Relaxed crystal structures

SrCaSn (Pnma), relaxed in r2SCAN:
{"group": "Pnma", "cell": {"a": 8.455, "b": 5.17, "c": 9.609}, "sites": [["Sr", "4c", 0.0211, 0.25, 0.1821], ["Ca", "4c", 0.1488, 0.25, 0.5714], ["Sn", "4c", 0.2652, 0.25, 0.8916]]}

Ca2CdSb2 (Pnma), relaxed in r2SCAN:
{"group": "Pnma", "cell": {"a": 7.407, "b": 4.612, "c": 17.568}, "sites": [["Ca", "4c", 0.0401, 0.25, 0.2249], ["Ca", "4c", 0.2139, 0.25, 0.4462], ["Cd", "4c", 0.1295, 0.25, 0.6522], ["Sb", "4c", 0.2547, 0.25, 0.0713], ["Sb", "4c", 0.2423, 0.25, 0.816]]}

LiCaAs (Pnma), relaxed in r2SCAN:
{"group": "Pnma", "cell": {"a": 7.225, "b": 4.301, "c": 7.905}, "sites": [["Li", "4c", 0.1468, 0.25, 0.0679], ["Ca", "4c", 0.0153, 0.25, 0.6968], ["As", "4c", 0.268, 0.25, 0.3966]]}

Ca5Sb2Te2 (Cmce), relaxed in r2SCAN:
{"group": "Cmce", "cell": {"a": 15.481, "b": 8.544, "c": 8.59}, "sites": [["Ca", "4a", 0, 0, 0], ["Ca", "16g", 0.1276, 0.1528, 0.3514], ["Sb", "8f", 0, 0.1545, 0.6551], ["Te", "8d", 0.204, 0, 0]]}

Ca5Sb2Te2 (C2/m), relaxed in r2SCAN:
{"group": "I2/m", "cell": {"a": 10.101, "b": 6.31, "c": 10.408, "beta": 90.89}, "sites": [["Ca", "2a", 0, 0, 0], ["Ca", "4i", 0.1773, 0, 0.3845], ["Ca", "4i", 0.3977, 0, 0.8372], ["Sb", "4i", 0.2885, 0, 0.1071], ["Te", "4i", 0.8861, 0, 0.2932]]}

Ca4Sb2Te (I-42d), relaxed in r2SCAN:
{"group": "I-42d", "cell": {"a": 9.485, "c": 9.483}, "sites": [["Ca", "16e", 0.075, 0.825, 0.3082], ["Sb", "8d", 0.6314, 0.25, 0.125], ["Te", "4a", 0, 0, 0]]}

Ca4Bi2O (I4/mmm), relaxed in r2SCAN:
{"group": "I4/mmm", "cell": {"a": 4.736, "c": 16.506}, "sites": [["Ca", "4c", 0, 0.5, 0], ["Ca", "4e", 0, 0, 0.1631], ["Bi", "4e", 0, 0, 0.3596], ["O", "2a", 0, 0, 0]]}
